Relaxed structures from a DFT study of gaseous InMe(NHtBu); name: (tert-butylamido)(methyl)indium

They can include metastable forms and fragments. An ion may have rearranged or come apart. Learned potentials proposed many of the starting structures.

The neutral form of InMe(NHtBu) (5 C, 13 H, 1 In and 1 N atoms, doublet), relaxed in ωB97X-D3(BJ):
20
pbc="F F F"
In -2.382 -0.181 0.911
C -3.095 1.22 -0.602
H -4.187 1.327 -0.548
H -2.807 0.854 -1.599
H -2.624 2.201 -0.43
C 1.431 -1.659 -0.295
C 0.755 -0.393 0.256
C 0.337 0.506 -0.91
C 1.744 0.366 1.157
N -0.436 -0.766 1.022
H 2.342 -1.416 -0.867
H 0.738 -2.207 -0.952
H 1.72 -2.331 0.531
H 1.21 0.8 -1.511
H -0.372 -0.018 -1.571
H -0.146 1.427 -0.544
H 1.276 1.283 1.548
H 2.661 0.645 0.61
H 2.038 -0.258 2.017
H -0.202 -1.399 1.776

The cation of InMe(NHtBu) (5 C, 13 H, 1 In and 1 N atoms, charge +1, singlet), relaxed in ωB97X-D3(BJ):
20
pbc="F F F"
In -1.936 0.303 0.189
C -3.621 1.233 -0.575
H -4.508 0.851 -0.051
H -3.696 1.008 -1.648
H -3.534 2.318 -0.421
C 1.458 -1.744 -0.232
C 0.926 -0.388 0.246
C 0.67 0.535 -0.95
C 1.907 0.268 1.224
N -0.382 -0.58 0.913
H 2.434 -1.628 -0.727
H 0.758 -2.214 -0.941
H 1.593 -2.427 0.62
H 1.586 0.742 -1.52
H -0.035 0.07 -1.671
H 0.292 1.525 -0.618
H 1.531 1.246 1.564
H 2.89 0.416 0.752
H 2.053 -0.37 2.11
H -0.384 -1.165 1.736

The anion of InMe(NHtBu) (5 C, 13 H, 1 In and 1 N atoms, charge -1, singlet), relaxed in ωB97X-D3(BJ):
20
pbc="F F F"
In -1.328 1.194 1.901
C -3.074 -0.279 2.004
H -3.826 -0.009 2.769
H -2.701 -1.296 2.236
H -3.587 -0.329 1.023
C 1.657 -1.136 -0.214
C 0.742 0.083 -0.477
C 0.409 0.123 -1.986
C 1.51 1.359 -0.111
N -0.464 0.012 0.319
H 2.587 -1.105 -0.813
H 1.122 -2.07 -0.46
H 1.923 -1.173 0.854
H 1.316 0.177 -2.618
H -0.155 -0.782 -2.274
H -0.226 0.997 -2.201
H 0.884 2.247 -0.291
H 2.44 1.451 -0.701
H 1.765 1.358 0.96
H -0.995 -0.821 0.08

The neutral form of In(NHtBu) (4 C, 10 H, 1 In and 1 N atoms, singlet), relaxed in ωB97X-D3(BJ):
16
pbc="F F F"
In -2.678 1.19 1.337
C 1.379 0.335 0.596
C -0.025 -0.039 0.09
C -0.474 0.985 -0.959
C 0.019 -1.437 -0.551
N -0.99 -0.008 1.186
H 2.124 0.32 -0.218
H 1.708 -0.377 1.371
H 1.366 1.341 1.044
H -0.506 2 -0.525
H 0.213 1.014 -1.819
H -1.478 0.733 -1.345
H 0.741 -1.482 -1.384
H 0.316 -2.191 0.196
H -0.977 -1.713 -0.932
H -0.739 -0.67 1.912

The cation of In(NHtBu) (4 C, 10 H, 1 In and 1 N atoms, charge +1, doublet), relaxed in ωB97X-D3(BJ):
16
pbc="F F F"
In -2.452 2.231 -0.793
C -0.304 0.83 1.153
C -0.012 -0.024 -0.084
C 1.448 0.152 -0.552
C -0.308 -1.515 0.185
N -0.881 0.416 -1.157
H -1.35 0.708 1.485
H -0.098 1.898 0.959
H 0.333 0.533 1.998
H 1.669 1.204 -0.786
H 1.658 -0.462 -1.442
H 2.124 -0.172 0.253
H -1.356 -1.667 0.484
H -0.099 -2.13 -0.704
H 0.338 -1.866 1.003
H -0.71 -0.137 -2.002

The anion of In(NHtBu) (4 C, 10 H, 1 In and 1 N atoms, charge -1, doublet), relaxed in ωB97X-D3(BJ):
16
pbc="F F F"
In -2.928 1.02 1.383
C 1.375 0.318 0.63
C -0.029 -0.015 0.082
C -0.385 0.995 -1.015
C 0.008 -1.43 -0.537
N -1.023 0.065 1.137
H 2.153 0.267 -0.155
H 1.651 -0.391 1.43
H 1.374 1.331 1.063
H -0.41 2.016 -0.602
H 0.346 0.964 -1.843
H -1.387 0.786 -1.421
H 0.761 -1.517 -1.343
H 0.248 -2.178 0.239
H -0.983 -1.679 -0.949
H -0.771 -0.552 1.901
